Relaxed structures from a DFT study of the aqueous cleavage of the Si-C bond of SiF3-CH2CH2SiH3 (a cluster model of SiC or SiCO) by water; 3 further explicit waters

They can include metastable forms and fragments. Learned potentials proposed many of the starting structures.

The reactants' complex (2 C, 3 F, 15 H, 4 O and 2 Si atoms, singlet), relaxed in B3LYP-D4 in a continuum of water:
26
pbc="F F F"
F 0.141 -0.244 -3.859
Si 0.654 -0.303 -2.343
F 0.927 -1.854 -2.069
F 2.086 0.403 -2.364
C -0.531 0.448 -1.178
C -1.891 -0.289 -1.137
Si -3.148 0.533 -0.007
O 2.836 -1.086 0.45
O 2.274 1.556 0.946
O 0.409 -1.797 1.531
O 0.209 0.747 2.57
H -0.057 0.468 -0.183
H -0.653 1.503 -1.481
H -1.758 -1.331 -0.8
H -2.337 -0.347 -2.145
H -2.631 0.608 1.385
H -4.422 -0.232 0.001
H -3.427 1.919 -0.47
H 2.749 -0.115 0.623
H 3.555 -1.381 1.028
H 1.519 1.374 1.559
H 2.92 2.046 1.477
H 1.277 -1.628 1.086
H -0.221 -1.944 0.81
H 0.175 -0.18 2.224
H -0.655 1.126 2.348

The products' complex (2 C, 3 F, 15 H, 4 O and 2 Si atoms, singlet), relaxed in B3LYP-D4 in a continuum of water:
26
pbc="F F F"
F -1.043 -2.821 1.725
Si -1.789 -1.312 1.614
F -3.037 -1.864 2.52
F -2.54 0.213 1.548
C -0.872 1.469 -1.683
C 0.155 1.73 -0.572
Si 1.929 1.802 -1.171
O 0.775 -1.994 -0.887
O -0.43 -0.64 2.37
O 1.773 -1.407 1.323
O -1.806 -1.469 -0.054
H -0.849 2.259 -2.451
H -0.679 0.51 -2.191
H -0.068 2.678 -0.051
H 0.099 0.942 0.197
H 2.293 0.546 -1.884
H 2.872 1.973 -0.032
H 2.137 2.932 -2.118
H -0.187 -1.818 -0.724
H 1.038 -1.388 -1.598
H 0.939 -1.058 1.822
H -0.473 0.321 2.493
H 1.436 -1.643 0.338
H 2.418 -0.679 1.268
H -2.192 -0.713 -0.523
H -1.898 1.432 -1.281

An intermediate (2 C, 3 F, 15 H, 4 O and 2 Si atoms, singlet), relaxed in B3LYP-D4 in a continuum of water:
26
pbc="F F F"
F 1.617 -0.874 -2.826
Si 1.565 0.378 -1.64
F 1.465 1.789 -0.609
F 2.882 1.068 -2.35
C 1.805 -0.771 -0.18
C 0.47 -1.087 0.539
Si 0.67 -2.198 2.036
O -0.43 2.578 1.11
O -3.097 -0.583 0.127
O -1.913 1.557 -0.711
O 0.016 0.804 -2.206
H 2.278 -1.707 -0.517
H 2.506 -0.299 0.53
H -0.241 -1.572 -0.152
H -0.022 -0.159 0.876
H 1.279 -3.501 1.653
H -0.642 -2.475 2.684
H 1.559 -1.562 3.047
H 0.381 2.372 0.59
H -0.461 3.545 1.175
H -2.522 -1.099 0.716
H -2.38 0.722 -0.357
H -1.157 1.25 -1.34
H -1.429 2.01 0.073
H -0.302 0.221 -2.912
H -3.896 -0.404 0.647

An intermediate (2 C, 3 F, 15 H, 4 O and 2 Si atoms, singlet), relaxed in B3LYP-D4 in a continuum of water:
26
pbc="F F F"
F -0.856 1.551 2.438
Si -1.585 0.296 1.683
F -2.145 -0.958 2.567
F -3.072 1.079 1.762
C -1.489 0.152 -0.171
C -0.836 1.4 -0.818
Si -0.679 1.268 -2.682
O 2.325 0.591 0.902
O 2.04 -1.466 -1.013
O 0.457 -2.861 0.724
O 0.135 -0.562 1.951
H -2.513 0.026 -0.559
H -0.93 -0.754 -0.45
H 0.175 1.57 -0.411
H -1.414 2.31 -0.582
H -0.061 2.49 -3.263
H -2.012 1.072 -3.314
H 0.172 0.101 -3.045
H 3.127 0.533 1.446
H 2.264 1.521 0.633
H 1.526 -1.143 -1.769
H 2.169 -0.68 -0.439
H 1.051 -2.474 0.031
H 1 -3.513 1.195
H 0.929 -0.062 1.619
H 0.222 -1.488 1.564

A reactant or product on its own (2 C, 3 F, 7 H and 2 Si atoms, singlet), relaxed in B3LYP-D4 in a continuum of water:
14
pbc="F F F"
F 0.059 -1.82 2.422
Si 0.938 -0.571 1.947
F 1.244 0.261 3.278
F 2.342 -1.196 1.503
C 0.139 0.411 0.633
C -0.16 -0.407 -0.647
Si -0.964 0.615 -2.005
H -0.785 0.84 1.06
H 0.802 1.268 0.416
H -0.828 -1.255 -0.419
H 0.766 -0.844 -1.056
H -1.222 -0.224 -3.205
H -0.077 1.743 -2.395
H -2.255 1.181 -1.533

A reactant or product on its own (2 C, 8 H and 1 Si atoms, singlet), relaxed in B3LYP-D4 in a continuum of water:
11
pbc="F F F"
C 1.012 -0.975 0.291
C -0.391 -0.371 0.459
Si -0.695 1.163 -0.578
H 1.798 -0.255 0.577
H 1.202 -1.272 -0.753
H 1.142 -1.871 0.919
H -0.573 -0.105 1.515
H -1.164 -1.114 0.195
H -0.525 0.869 -2.028
H 0.267 2.244 -0.224
H -2.072 1.689 -0.374
